Relaxed structures from a DFT study of a Ge vacancy near the interface of pseudomorphic Si0.75Ge0.25 on Si(001)

They can include metastable forms and reference structures, such as a clean host or a free molecule. Learned potentials proposed many of the starting structures, and made any amorphous part.

A periodic cell (Ge29Si210), relaxed in r2SCAN:
239
Lattice="12.174 0 0 0 12.174 0 0 0 32.9198" pbc="T T T"
Si 7.914 0.595 0.69
Si 11.563 1.851 0.697
Si 3.038 3.03 0.714
Si 6.678 4.285 0.694
Ge 10.34 5.471 0.714
Si 1.83 6.681 0.709
Si 5.469 7.923 0.701
Ge 9.119 9.133 0.713
Ge 0.631 10.308 0.69
Si 4.271 11.561 0.717
Ge 0.013 0.021 2.09
Si 3.66 1.212 2.082
Ge 7.309 2.44 2.084
Si 10.968 3.632 2.108
Si 2.411 4.85 2.066
Si 6.101 6.111 2.057
Si 9.744 7.306 2.117
Si 1.235 8.479 2.105
Si 4.861 9.731 2.087
Si 8.469 10.973 2.092
Ge 4.251 5.498 3.448
Si 7.901 6.72 3.44
Si 1.866 0.602 3.469
Si 5.47 1.795 3.464
Si 9.158 3.034 3.478
Si 0.605 4.274 3.46
Si 11.58 7.893 3.462
Si 3.049 9.124 3.466
Si 6.668 10.348 3.47
Ge 10.304 11.566 3.497
Si 6.078 -0.001 4.845
Ge 8.521 4.89 4.846
Si 0.01 6.087 4.846
Si 7.291 8.52 4.814
Si 10.968 9.698 4.819
Si 2.475 10.959 4.82
Si 9.716 1.245 4.889
Ge 1.214 2.43 4.865
Ge 4.88 3.625 4.88
Si 3.616 7.315 4.861
Si 7.881 0.642 6.221
Si 10.373 5.498 6.222
Si 1.82 6.675 6.236
Ge 5.479 7.884 6.24
Ge 9.14 9.091 6.218
Ge 0.627 10.329 6.196
Si 4.254 11.609 6.216
Si 11.535 1.824 6.26
Si 3.038 3.044 6.28
Si 6.713 4.256 6.275
Si 3.649 1.228 7.63
Si 7.307 2.432 7.628
Si 10.942 3.686 7.583
Si 2.423 4.858 7.624
Si 9.723 7.258 7.633
Si 1.208 8.486 7.601
Ge 4.881 9.796 7.634
Ge 8.547 10.999 7.624
Si 0.015 12.164 7.586
Si 6.079 6.04 7.656
Si 1.791 0.646 8.972
Si 5.476 1.852 8.993
Si 9.164 3.016 8.976
Si 0.579 4.246 8.976
Si 4.236 5.432 9.006
Si 7.917 6.629 9
Ge 11.553 7.914 9.034
Ge 2.991 9.162 9.03
Si 6.736 10.363 9.022
Si 10.416 11.604 9.011
Si 10.139 1.348 10.342
Si 0.847 2.334 10.324
Ge 6.253 0.073 10.392
Si 4.734 3.595 10.396
Si 8.47 4.785 10.361
Si 12.171 6.033 10.392
Ge 3.637 7.269 10.419
Ge 7.333 8.495 10.388
Si 10.978 9.8 10.418
Si 2.388 11.044 10.383
Si 2.787 2.999 11.718
Si 6.627 4.2 11.744
Si 8.213 0.681 11.751
Ge 10.371 5.243 11.77
Si 1.757 6.729 11.796
Si 5.496 7.868 11.792
Si 9.187 9.093 11.782
Si 0.553 10.587 11.8
Ge 4.281 11.628 11.753
Si 3.565 1.266 13.133
Si 7.364 2.421 13.113
Si 2.386 4.87 13.131
Si 6.087 6.035 13.141
Si 9.741 7.201 13.124
Si 1.19 8.649 13.107
Si 8.586 10.954 13.137
Si 12.058 0.314 13.212
Ge 11.092 3.203 13.182
Ge 4.882 9.727 13.165
Si 1.803 0.602 14.537
Ge 5.474 1.824 14.485
Si 9.124 3.027 14.549
Si 0.63 4.206 14.53
Si 4.24 5.456 14.494
Si 7.913 6.668 14.506
Ge 11.55 7.937 14.495
Si 3.007 9.125 14.529
Si 6.749 10.366 14.518
Si 10.358 11.574 14.547
Si 4.881 3.672 15.897
Si 8.535 4.87 15.896
Ge 0.005 6.055 15.91
Si 3.644 7.288 15.867
Si 7.321 8.515 15.866
Si 10.948 9.759 15.921
Si 2.41 10.942 15.896
Si 6.072 12.147 15.899
Ge 9.677 1.196 15.963
Ge 1.265 2.428 15.97
Si 5.48 7.91 17.224
Si 7.84 0.579 17.328
Si 11.555 1.82 17.318
Si 3.112 3.051 17.321
Si 6.706 4.262 17.257
Si 10.326 5.463 17.294
Si 1.863 6.683 17.282
Si 9.121 9.125 17.264
Si 0.602 10.342 17.278
Si 4.243 11.55 17.254
Si 3.672 1.199 18.649
Si 7.283 2.439 18.649
Si 6.089 6.094 18.614
Si 9.735 7.305 18.636
Si 1.221 8.511 18.631
Si 4.863 9.721 18.614
Si 10.948 3.648 18.66
Si 2.455 4.87 18.659
Si 8.499 10.93 18.653
Si 12.169 12.161 18.654
Si 1.83 0.602 20
Si 5.478 1.819 20.023
Si 9.118 3.034 20.008
Si 0.613 4.259 20.003
Si 4.279 5.484 20.006
Si 7.907 6.696 19.994
Si 11.567 7.905 19.994
Si 3.046 9.122 19.992
Si 6.676 10.325 20.005
Si 10.336 11.55 20.002
Si 9.732 1.206 21.364
Si 1.218 2.429 21.361
Si 4.867 3.651 21.37
Si 8.513 4.867 21.36
Si 0 6.083 21.362
Si 3.656 7.304 21.365
Si 7.295 8.509 21.369
Si 10.954 9.728 21.361
Si 2.439 10.948 21.359
Si 6.089 12.16 21.368
Si 7.913 0.595 22.729
Si 11.563 1.819 22.719
Si 3.039 3.043 22.726
Si 6.694 4.255 22.729
Si 10.344 5.473 22.719
Si 1.826 6.693 22.723
Si 5.475 7.906 22.734
Si 9.127 9.121 22.723
Si 0.609 10.341 22.719
Si 4.26 11.559 22.726
Si 3.65 1.214 24.083
Si 7.303 2.425 24.085
Si 10.953 3.646 24.081
Si 2.43 4.867 24.087
Si 6.084 6.079 24.091
Si 9.737 7.296 24.085
Si 1.216 8.518 24.084
Si 4.869 9.735 24.09
Si 8.524 10.946 24.09
Si -0.001 12.168 24.082
Si 1.823 0.606 25.444
Si 5.476 1.819 25.445
Si 9.129 3.035 25.445
Si 0.604 4.258 25.445
Si 4.257 5.472 25.448
Si 7.913 6.688 25.448
Si 11.563 7.908 25.445
Si 3.041 9.128 25.446
Si 6.695 10.341 25.449
Si 10.35 11.56 25.448
Si 9.739 1.212 26.81
Si 1.215 2.433 26.807
Si 4.867 3.645 26.806
Si 8.519 4.859 26.808
Si 12.17 6.082 26.809
Si 3.649 7.3 26.805
Si 7.306 8.514 26.808
Si 10.957 9.734 26.809
Si 2.433 10.955 26.806
Si 6.084 12.168 26.808
Si 7.909 0.604 28.168
Si 11.566 1.825 28.172
Si 3.043 3.04 28.168
Si 6.691 4.252 28.169
Si 10.344 5.469 28.169
Si 1.825 6.694 28.167
Si 5.477 7.905 28.163
Si 9.13 9.127 28.17
Si 0.61 10.345 28.167
Si 4.258 11.563 28.169
Si 3.651 1.217 29.533
Si 7.298 2.426 29.533
Si 10.955 3.648 29.539
Si 2.434 4.868 29.528
Si 6.078 6.079 29.526
Si 9.733 7.296 29.526
Si 1.219 8.521 29.529
Si 4.871 9.731 29.521
Si 8.521 10.955 29.531
Si 0.004 12.172 29.529
Si 1.828 0.607 30.895
Si 5.473 1.823 30.902
Si 9.123 3.034 30.894
Si 0.614 4.261 30.893
Si 4.255 5.475 30.897
Si 7.902 6.691 30.883
Si 11.563 7.904 30.879
Si 3.052 9.123 30.887
Si 6.69 10.346 30.887
Si 10.351 11.569 30.887
Si 8.492 4.861 32.239
Si 0.017 6.094 32.248
Si 7.276 8.511 32.24
Si 10.953 9.732 32.223
Si 2.474 10.958 32.241
Si 9.742 1.213 32.262
Si 1.219 2.435 32.258
Si 4.856 3.651 32.265
Si 3.648 7.301 32.263
Si 6.086 12.167 32.259

A periodic cell (Ge29Si210, charge +1, net moment 1 μB), relaxed in r2SCAN:
239
Lattice="12.174 0 0 0 12.174 0 0 0 32.9198" pbc="T T T"
Si 7.918 0.597 0.689
Si 11.567 1.853 0.696
Si 3.042 3.031 0.714
Si 6.684 4.288 0.694
Ge 10.345 5.474 0.716
Si 1.834 6.683 0.711
Si 5.473 7.925 0.707
Ge 9.124 9.133 0.714
Ge 0.633 10.307 0.692
Si 4.274 11.564 0.717
Ge 0.018 0.023 2.089
Si 3.663 1.214 2.083
Ge 7.315 2.443 2.083
Si 10.972 3.635 2.108
Si 2.413 4.851 2.066
Si 6.112 6.114 2.061
Si 9.754 7.31 2.121
Si 1.237 8.481 2.11
Si 4.863 9.738 2.089
Si 8.478 10.977 2.089
Ge 4.257 5.5 3.445
Si 7.916 6.719 3.447
Si 1.869 0.605 3.471
Si 5.477 1.797 3.463
Si 9.165 3.033 3.478
Si 0.608 4.276 3.462
Si 11.585 7.894 3.475
Si 3.05 9.134 3.469
Si 6.678 10.352 3.466
Ge 10.312 11.568 3.497
Si 6.09 0.002 4.841
Si 7.3 8.526 4.81
Si 10.979 9.709 4.829
Si 2.474 10.968 4.83
Si 9.726 1.246 4.89
Ge 1.216 2.433 4.867
Ge 4.881 3.625 4.877
Ge 8.535 4.884 4.855
Si 0.012 6.082 4.858
Si 3.621 7.321 4.85
Si 7.894 0.645 6.225
Si 10.383 5.479 6.247
Si 1.828 6.686 6.23
Ge 5.486 7.886 6.224
Ge 9.152 9.089 6.219
Ge 0.627 10.354 6.224
Si 4.268 11.614 6.211
Si 11.54 1.827 6.268
Si 3.04 3.05 6.28
Si 6.717 4.258 6.271
Si 0.012 0.022 7.627
Si 3.659 1.231 7.62
Si 7.305 2.432 7.624
Si 10.961 3.663 7.623
Si 2.439 4.875 7.617
Si 6.085 6.049 7.642
Si 9.728 7.254 7.633
Si 1.214 8.494 7.6
Ge 4.883 9.791 7.617
Ge 8.539 10.996 7.629
Si 1.824 0.643 8.991
Si 5.48 1.857 8.989
Si 9.151 3.033 9.003
Si 0.611 4.268 8.99
Si 4.253 5.445 8.997
Si 7.914 6.64 8.991
Ge 11.559 7.911 9.025
Ge 3.002 9.156 9.023
Si 6.728 10.351 9.019
Si 10.415 11.587 9.045
Si 1.16 2.441 10.336
Ge 6.155 0.036 10.374
Si 9.783 1.23 10.368
Si 4.822 3.633 10.384
Si 8.481 4.816 10.366
Si 0.02 6.053 10.395
Ge 3.65 7.273 10.415
Ge 7.322 8.491 10.388
Si 10.964 9.769 10.427
Si 2.379 11.02 10.383
Si 2.958 3.055 11.75
Si 8.025 0.616 11.81
Si 6.667 4.223 11.754
Ge 10.376 5.298 11.751
Si 1.78 6.729 11.795
Si 5.495 7.868 11.798
Si 9.166 9.088 11.784
Si 0.554 10.53 11.786
Ge 4.238 11.603 11.771
Si 3.586 1.262 13.145
Si 7.321 2.428 13.136
Ge 11.062 3.238 13.088
Si 2.416 4.889 13.141
Si 6.089 6.043 13.15
Si 9.731 7.216 13.132
Si 1.197 8.624 13.116
Si 12.058 0.239 13.156
Ge 4.872 9.716 13.176
Si 8.544 10.919 13.159
Si 1.788 0.614 14.504
Ge 5.463 1.822 14.522
Si 9.128 3.013 14.515
Si 0.629 4.189 14.48
Si 4.25 5.469 14.514
Si 7.91 6.668 14.514
Ge 11.547 7.933 14.493
Si 3.001 9.121 14.538
Si 6.726 10.344 14.546
Si 10.341 11.576 14.521
Ge 9.681 1.196 15.948
Ge 1.244 2.426 15.947
Si 4.868 3.676 15.912
Si 8.535 4.857 15.88
Ge 12.17 6.034 15.886
Si 3.644 7.292 15.883
Si 7.312 8.502 15.885
Si 10.945 9.762 15.908
Si 2.397 10.95 15.88
Si 6.071 12.142 15.915
Si 5.475 7.906 17.243
Si 7.847 0.578 17.324
Si 11.549 1.818 17.312
Si 3.092 3.05 17.315
Si 6.708 4.255 17.254
Si 10.323 5.452 17.281
Si 1.852 6.672 17.272
Si 9.12 9.127 17.261
Si 0.595 10.349 17.267
Si 4.23 11.554 17.252
Si 3.66 1.2 18.645
Si 7.284 2.436 18.648
Si 6.089 6.085 18.617
Si 9.736 7.3 18.625
Si 1.211 8.507 18.617
Si 4.854 9.725 18.616
Si 10.944 3.644 18.657
Si 2.442 4.866 18.657
Si 8.5 10.931 18.653
Si 12.165 12.162 18.651
Si 1.824 0.6 20
Si 5.472 1.818 20.016
Si 9.116 3.033 20.008
Si 0.605 4.256 20.005
Si 4.273 5.476 20.002
Si 7.907 6.694 19.989
Si 11.563 7.903 19.988
Si 3.036 9.117 19.986
Si 6.672 10.329 20.001
Si 10.335 11.55 20.003
Si 9.73 1.205 21.364
Si 1.214 2.427 21.362
Si 4.863 3.648 21.368
Si 8.513 4.868 21.358
Si 12.171 6.083 21.361
Si 3.651 7.3 21.359
Si 7.292 8.51 21.363
Si 10.951 9.726 21.359
Si 2.432 10.944 21.355
Si 6.084 12.161 21.366
Si 7.909 0.595 22.727
Si 11.56 1.818 22.721
Si 3.036 3.04 22.725
Si 6.692 4.256 22.725
Si 10.342 5.473 22.719
Si 1.824 6.691 22.721
Si 5.472 7.905 22.728
Si 9.124 9.121 22.72
Si 0.605 10.339 22.718
Si 4.256 11.556 22.721
Si 3.647 1.211 24.082
Si 7.302 2.427 24.083
Si 10.952 3.647 24.082
Si 2.429 4.866 24.085
Si 6.082 6.079 24.088
Si 9.735 7.297 24.084
Si 1.215 8.517 24.084
Si 4.867 9.734 24.086
Si 8.521 10.947 24.088
Si 12.171 12.167 24.082
Si 1.822 0.605 25.444
Si 5.475 1.819 25.442
Si 9.128 3.036 25.445
Si 0.603 4.258 25.445
Si 4.256 5.472 25.446
Si 7.911 6.688 25.447
Si 11.562 7.908 25.445
Si 3.041 9.127 25.445
Si 6.694 10.341 25.447
Si 10.348 11.559 25.447
Si 9.739 1.213 26.81
Si 1.215 2.433 26.807
Si 4.867 3.645 26.805
Si 8.518 4.86 26.808
Si 12.17 6.083 26.809
Si 3.65 7.301 26.804
Si 7.305 8.515 26.807
Si 10.957 9.735 26.808
Si 2.434 10.955 26.806
Si 6.084 12.169 26.806
Si 7.91 0.604 28.168
Si 11.566 1.825 28.171
Si 3.044 3.041 28.168
Si 6.691 4.252 28.168
Si 10.344 5.47 28.168
Si 1.826 6.694 28.167
Si 5.478 7.906 28.163
Si 9.131 9.128 28.169
Si 0.611 10.345 28.167
Si 4.259 11.564 28.169
Si 3.653 1.219 29.534
Si 7.3 2.428 29.533
Si 10.957 3.65 29.538
Si 2.437 4.87 29.528
Si 6.08 6.08 29.527
Si 9.735 7.297 29.526
Si 1.222 8.522 29.529
Si 4.873 9.732 29.521
Si 8.522 10.956 29.531
Si 0.006 12.173 29.528
Si 1.83 0.607 30.895
Si 5.476 1.826 30.903
Si 9.126 3.037 30.893
Si 0.617 4.262 30.893
Si 4.257 5.477 30.898
Si 7.904 6.693 30.883
Si 11.566 7.905 30.879
Si 3.055 9.123 30.889
Si 6.693 10.347 30.887
Si 10.354 11.57 30.886
Si 8.498 4.865 32.24
Si 0.022 6.096 32.248
Si 7.279 8.514 32.242
Si 10.956 9.733 32.222
Si 2.476 10.959 32.242
Si 9.746 1.216 32.261
Si 1.223 2.436 32.257
Si 4.86 3.654 32.267
Si 3.652 7.303 32.267
Si 6.089 12.169 32.259

A periodic cell (Ge29Si210, charge +2), relaxed in r2SCAN:
239
Lattice="12.174 0 0 0 12.174 0 0 0 32.9198" pbc="T T T"
Si 7.912 0.602 0.693
Si 11.562 1.858 0.698
Si 3.038 3.036 0.717
Si 6.679 4.293 0.699
Ge 10.341 5.48 0.719
Si 1.829 6.689 0.716
Si 5.467 7.93 0.713
Ge 9.117 9.139 0.72
Ge 0.627 10.312 0.695
Si 4.267 11.567 0.722
Ge 0.011 0.028 2.091
Si 3.657 1.218 2.087
Ge 7.308 2.447 2.087
Si 10.966 3.639 2.11
Si 2.407 4.854 2.068
Si 6.105 6.118 2.067
Si 9.748 7.314 2.124
Si 1.228 8.485 2.114
Si 4.853 9.74 2.098
Si 8.467 10.983 2.096
Si 1.862 0.611 3.472
Si 5.468 1.801 3.47
Si 9.158 3.037 3.481
Si 0.602 4.281 3.465
Ge 4.248 5.502 3.451
Si 7.91 6.724 3.452
Si 11.578 7.9 3.481
Si 3.038 9.136 3.478
Si 6.665 10.361 3.475
Ge 10.304 11.574 3.499
Si 7.294 8.533 4.812
Si 10.971 9.716 4.832
Si 2.465 10.977 4.833
Si 6.077 0.012 4.856
Si 9.719 1.251 4.894
Ge 1.206 2.438 4.868
Ge 4.873 3.628 4.885
Ge 8.526 4.886 4.857
Si 0.001 6.084 4.861
Si 3.608 7.318 4.859
Si 7.889 0.651 6.233
Si 1.81 6.683 6.242
Ge 5.478 7.891 6.219
Ge 9.145 9.099 6.222
Ge 0.62 10.364 6.225
Si 4.249 11.623 6.225
Si 11.532 1.833 6.272
Si 3.023 3.052 6.29
Si 6.709 4.261 6.279
Si 10.373 5.481 6.251
Si 12.173 0.029 7.634
Si 3.642 1.245 7.642
Si 7.301 2.437 7.634
Si 10.946 3.663 7.629
Si 2.428 4.869 7.638
Si 6.074 6.057 7.638
Si 9.717 7.258 7.629
Si 1.209 8.504 7.596
Ge 4.882 9.794 7.612
Ge 8.538 11.004 7.637
Si 1.792 0.639 9.024
Si 5.473 1.86 8.997
Si 9.144 3.039 9.02
Si 0.575 4.272 9.018
Si 4.246 5.452 9.003
Si 7.9 6.653 8.985
Ge 11.55 7.924 9.009
Ge 3.008 9.154 9.012
Si 6.722 10.358 9.017
Si 10.409 11.602 9.059
Ge 6.153 0.039 10.375
Si 9.794 1.247 10.399
Si 1.185 2.466 10.376
Si 4.826 3.642 10.381
Si 8.464 4.837 10.362
Si 0.012 6.085 10.395
Ge 3.652 7.28 10.417
Ge 7.315 8.5 10.386
Si 10.956 9.768 10.421
Si 2.396 11.005 10.383
Ge 10.341 5.395 11.737
Si 8.015 0.629 11.81
Si 2.978 3.061 11.781
Si 6.661 4.239 11.762
Si 1.789 6.715 11.794
Si 5.496 7.875 11.8
Si 9.154 9.116 11.781
Si 0.586 10.444 11.767
Ge 4.247 11.601 11.774
Ge 11.045 3.402 13.048
Si 7.32 2.441 13.131
Si 9.714 7.272 13.145
Si 1.219 8.582 13.132
Si 12.139 0.075 13.168
Si 3.611 1.256 13.152
Si 2.437 4.898 13.155
Si 6.091 6.057 13.156
Ge 4.88 9.719 13.181
Si 8.535 10.937 13.156
Si 1.812 0.614 14.508
Ge 5.476 1.83 14.533
Si 9.137 3.025 14.49
Si 0.639 4.204 14.475
Si 4.264 5.482 14.527
Si 7.909 6.682 14.521
Ge 11.551 7.94 14.498
Si 3.015 9.123 14.545
Si 10.34 11.579 14.508
Si 6.729 10.352 14.551
Ge 9.706 1.214 15.929
Ge 1.24 2.43 15.938
Si 4.874 3.683 15.919
Si 8.545 4.867 15.874
Ge 12.172 6.044 15.894
Si 3.655 7.3 15.896
Si 7.315 8.514 15.895
Si 10.956 9.769 15.912
Si 2.412 10.948 15.89
Si 6.082 12.149 15.92
Si 7.866 0.591 17.314
Si 11.556 1.826 17.314
Si 3.089 3.057 17.31
Si 6.717 4.26 17.253
Si 10.326 5.455 17.283
Si 1.858 6.681 17.276
Si 5.483 7.916 17.255
Si 9.126 9.136 17.263
Si 0.603 10.36 17.271
Si 4.242 11.563 17.26
Si 3.662 1.21 18.646
Si 7.295 2.442 18.646
Si 6.099 6.091 18.621
Si 9.744 7.308 18.628
Si 1.214 8.515 18.622
Si 4.86 9.734 18.624
Si 10.949 3.651 18.662
Si 2.445 4.87 18.659
Si 8.511 10.944 18.651
Si 12.17 12.171 18.655
Si 1.829 0.609 20.004
Si 5.479 1.826 20.013
Si 9.122 3.04 20.012
Si 0.61 4.264 20.008
Si 4.279 5.481 20.002
Si 7.914 6.702 19.992
Si 11.568 7.91 19.992
Si 3.041 9.124 19.99
Si 6.681 10.341 20.003
Si 10.341 11.558 20.007
Si 9.734 1.213 21.369
Si 1.217 2.434 21.366
Si 4.869 3.654 21.369
Si 8.519 4.875 21.363
Si 0.001 6.09 21.366
Si 3.656 7.306 21.361
Si 7.298 8.519 21.365
Si 10.954 9.733 21.363
Si 2.434 10.952 21.359
Si 6.088 12.171 21.367
Si 7.912 0.603 22.731
Si 11.563 1.825 22.725
Si 3.041 3.047 22.727
Si 6.696 4.263 22.728
Si 10.347 5.48 22.724
Si 1.828 6.698 22.724
Si 5.476 7.913 22.729
Si 9.128 9.128 22.725
Si 0.607 10.346 22.723
Si 4.259 11.563 22.724
Si 12.172 0 24.087
Si 3.648 1.218 24.085
Si 7.303 2.434 24.087
Si 10.954 3.653 24.087
Si 2.431 4.872 24.088
Si 6.083 6.087 24.091
Si 9.736 7.304 24.088
Si 1.217 8.523 24.087
Si 4.868 9.741 24.089
Si 8.521 10.954 24.091
Si 1.823 0.612 25.448
Si 5.476 1.825 25.446
Si 9.129 3.042 25.449
Si 0.606 4.264 25.449
Si 4.258 5.479 25.449
Si 11.563 7.914 25.449
Si 3.042 9.134 25.448
Si 7.912 6.694 25.451
Si 6.694 10.347 25.451
Si 10.348 11.566 25.451
Si 6.083 0.001 26.81
Si 9.738 1.219 26.814
Si 1.215 2.439 26.811
Si 4.866 3.651 26.808
Si 8.517 4.866 26.812
Si 12.169 6.089 26.812
Si 3.649 7.307 26.808
Si 7.304 8.521 26.811
Si 10.956 9.74 26.812
Si 2.433 10.961 26.81
Si 7.908 0.61 28.172
Si 11.565 1.831 28.175
Si 3.043 3.046 28.172
Si 6.69 4.257 28.172
Si 10.343 5.476 28.172
Si 1.825 6.7 28.17
Si 5.476 7.911 28.166
Si 9.129 9.133 28.173
Si 0.61 10.351 28.171
Si 4.258 11.569 28.173
Si 0.003 0.004 29.532
Si 3.65 1.224 29.538
Si 7.297 2.433 29.537
Si 10.954 3.655 29.542
Si 2.434 4.875 29.531
Si 6.077 6.085 29.53
Si 9.732 7.302 29.53
Si 1.218 8.527 29.533
Si 4.87 9.738 29.525
Si 8.518 10.961 29.535
Si 1.826 0.612 30.898
Si 5.473 1.83 30.907
Si 9.123 3.042 30.897
Si 0.614 4.267 30.896
Si 4.255 5.482 30.902
Si 7.901 6.698 30.888
Si 11.562 7.911 30.883
Si 3.052 9.128 30.892
Si 6.689 10.351 30.892
Si 10.35 11.575 30.89
Si 8.493 4.87 32.244
Si 7.273 8.518 32.247
Si 10.949 9.738 32.227
Si 2.47 10.963 32.245
Si 9.74 1.22 32.265
Si 1.218 2.441 32.26
Si 4.856 3.659 32.27
Si 0.018 6.101 32.251
Si 3.648 7.308 32.271
Si 6.083 12.172 32.264

A periodic cell (Ge29Si210, charge +2), relaxed in HSE06:
239
Lattice="12.174 0 0 0 12.174 0 0 0 32.9198" pbc="T T T"
Si 7.915 0.603 0.683
Si 11.566 1.861 0.688
Si 3.041 3.036 0.708
Si 6.682 4.296 0.689
Ge 10.345 5.481 0.711
Si 1.833 6.689 0.708
Si 5.47 7.932 0.705
Ge 9.119 9.141 0.712
Ge 0.632 10.311 0.685
Si 4.272 11.568 0.714
Ge 0.015 0.03 2.081
Si 3.662 1.22 2.078
Ge 7.312 2.449 2.078
Si 10.971 3.639 2.102
Si 2.41 4.853 2.058
Si 6.111 6.121 2.057
Si 9.754 7.316 2.119
Si 1.233 8.483 2.107
Si 4.856 9.742 2.09
Si 8.467 10.986 2.088
Ge 4.252 5.503 3.44
Si 7.915 6.727 3.442
Si 1.868 0.613 3.463
Si 5.472 1.801 3.461
Si 9.164 3.038 3.473
Si 0.605 4.283 3.456
Si 11.584 7.9 3.475
Si 3.041 9.137 3.47
Si 6.667 10.363 3.467
Ge 10.306 11.577 3.492
Si 6.082 0.014 4.849
Ge 8.532 4.888 4.85
Si 3.61 7.319 4.849
Si 7.298 8.536 4.8
Si 10.977 9.717 4.823
Si 2.472 10.981 4.823
Si 9.722 1.254 4.889
Ge 1.211 2.439 4.862
Ge 4.877 3.628 4.88
Si 0.006 6.084 4.854
Si 7.892 0.656 6.225
Si 10.38 5.481 6.245
Si 1.815 6.684 6.234
Ge 5.482 7.891 6.208
Ge 9.15 9.098 6.215
Ge 0.626 10.368 6.217
Si 4.253 11.627 6.216
Si 11.535 1.835 6.265
Si 3.027 3.054 6.286
Si 6.715 4.263 6.274
Si 0.003 0.035 7.629
Si 3.65 1.249 7.636
Si 7.303 2.438 7.628
Si 10.951 3.662 7.623
Si 2.436 4.871 7.631
Si 6.076 6.057 7.63
Si 9.72 7.256 7.623
Si 1.214 8.505 7.586
Ge 4.888 9.796 7.603
Ge 8.542 11.008 7.631
Si 1.801 0.628 9.016
Si 5.477 1.863 8.993
Si 9.144 3.054 9.012
Si 0.576 4.286 9.01
Si 4.252 5.453 8.998
Si 7.9 6.654 8.975
Ge 11.555 7.927 9
Ge 3.013 9.152 9.004
Si 6.727 10.357 9.012
Si 10.422 11.596 9.059
Si 1.269 2.492 10.339
Ge 6.152 0.038 10.369
Si 9.725 1.228 10.372
Si 4.837 3.645 10.375
Si 8.457 4.843 10.356
Si 0.021 6.094 10.391
Ge 3.658 7.279 10.416
Ge 7.318 8.499 10.384
Si 10.957 9.762 10.421
Si 2.404 11 10.381
Ge 10.336 5.417 11.718
Si 7.995 0.622 11.831
Si 3.009 3.069 11.799
Si 6.664 4.243 11.763
Si 1.796 6.714 11.796
Si 5.501 7.872 11.803
Si 9.155 9.116 11.781
Si 0.596 10.424 11.755
Ge 4.25 11.595 11.776
Si 7.313 2.446 13.135
Ge 11.022 3.462 13.07
Si 9.713 7.277 13.149
Si 1.225 8.576 13.137
Si 12.162 0.016 13.194
Si 3.62 1.251 13.156
Si 2.446 4.904 13.159
Si 6.095 6.057 13.161
Ge 4.884 9.714 13.188
Si 8.535 10.929 13.162
Si 1.825 0.615 14.517
Ge 5.477 1.829 14.546
Si 9.125 3.017 14.5
Si 0.656 4.198 14.478
Si 4.27 5.483 14.536
Si 7.91 6.682 14.526
Ge 11.554 7.938 14.503
Si 10.333 11.575 14.517
Si 3.018 9.117 14.552
Si 6.733 10.348 14.562
Ge 9.707 1.211 15.939
Ge 1.243 2.425 15.949
Si 4.876 3.685 15.928
Si 8.547 4.868 15.88
Ge 0.001 6.04 15.898
Si 3.659 7.298 15.905
Si 7.319 8.51 15.902
Si 10.959 9.767 15.919
Si 2.415 10.942 15.897
Si 6.086 12.144 15.93
Si 7.866 0.587 17.324
Si 11.558 1.824 17.325
Si 3.094 3.056 17.319
Si 6.721 4.259 17.261
Si 10.328 5.451 17.29
Si 1.863 6.676 17.283
Si 5.487 7.914 17.262
Si 9.129 9.134 17.27
Si 0.605 10.358 17.278
Si 4.244 11.56 17.266
Si 6.103 6.089 18.626
Si 9.747 7.305 18.632
Si 1.217 8.512 18.626
Si 4.863 9.731 18.63
Si 3.666 1.207 18.651
Si 7.298 2.441 18.652
Si 10.951 3.649 18.669
Si 2.449 4.868 18.666
Si 8.514 10.94 18.658
Si -0.001 12.167 18.663
Si 1.832 0.607 20.009
Si 5.482 1.824 20.017
Si 9.124 3.038 20.018
Si 0.613 4.262 20.014
Si 4.283 5.479 20.007
Si 7.918 6.701 19.997
Si 11.571 7.908 19.996
Si 3.043 9.122 19.994
Si 6.683 10.339 20.007
Si 10.344 11.556 20.013
Si 9.737 1.211 21.373
Si 1.22 2.433 21.37
Si 4.872 3.652 21.372
Si 8.522 4.874 21.366
Si 0.004 6.088 21.368
Si 3.659 7.304 21.363
Si 7.301 8.517 21.367
Si 10.958 9.73 21.366
Si 2.438 10.949 21.362
Si 6.091 12.169 21.37
Si 7.915 0.602 22.733
Si 11.566 1.824 22.727
Si 3.044 3.046 22.729
Si 6.699 4.262 22.729
Si 10.35 5.479 22.726
Si 1.832 6.697 22.725
Si 5.479 7.911 22.73
Si 9.131 9.127 22.726
Si 0.611 10.345 22.724
Si 4.262 11.562 22.725
Si 3.652 1.216 24.084
Si 7.307 2.433 24.087
Si 10.958 3.652 24.087
Si 2.435 4.871 24.088
Si 6.087 6.086 24.09
Si 9.74 7.302 24.088
Si 1.221 8.522 24.087
Si 4.873 9.739 24.088
Si 8.526 10.952 24.091
Si 0.002 12.172 24.087
Si 1.827 0.611 25.446
Si 5.479 1.825 25.444
Si 9.132 3.042 25.448
Si 0.609 4.264 25.448
Si 4.261 5.478 25.448
Si 7.915 6.693 25.449
Si 11.567 7.914 25.447
Si 3.046 9.133 25.446
Si 6.698 10.346 25.449
Si 10.351 11.565 25.45
Si 6.087 0 26.807
Si 9.742 1.218 26.811
Si 1.219 2.438 26.808
Si 4.87 3.651 26.805
Si 8.521 4.866 26.809
Si -0.001 6.088 26.809
Si 3.653 7.306 26.804
Si 7.308 8.52 26.808
Si 10.96 9.74 26.809
Si 2.438 10.961 26.806
Si 7.911 0.61 28.167
Si 11.569 1.832 28.171
Si 3.047 3.047 28.167
Si 6.693 4.258 28.168
Si 10.346 5.476 28.168
Si 1.828 6.701 28.166
Si 5.48 7.911 28.162
Si 9.133 9.133 28.169
Si 0.614 10.351 28.166
Si 4.261 11.569 28.169
Si 0.007 0.004 29.526
Si 3.655 1.224 29.532
Si 7.3 2.433 29.531
Si 10.958 3.656 29.536
Si 2.439 4.876 29.525
Si 6.08 6.085 29.525
Si 9.735 7.302 29.524
Si 1.223 8.527 29.527
Si 4.874 9.737 29.519
Si 8.523 10.961 29.529
Si 1.831 0.613 30.891
Si 5.476 1.831 30.901
Si 9.125 3.042 30.89
Si 0.618 4.269 30.889
Si 4.258 5.484 30.896
Si 7.903 6.699 30.88
Si 11.565 7.911 30.875
Si 3.057 9.128 30.886
Si 6.692 10.352 30.884
Si 10.353 11.577 30.882
Si 8.495 4.87 32.234
Si 0.023 6.102 32.243
Si 7.275 8.518 32.239
Si 10.953 9.739 32.217
Si 2.478 10.964 32.236
Si 6.087 -0.001 32.256
Si 9.745 1.222 32.256
Si 1.223 2.442 32.251
Si 4.859 3.66 32.262
Si 3.652 7.308 32.264
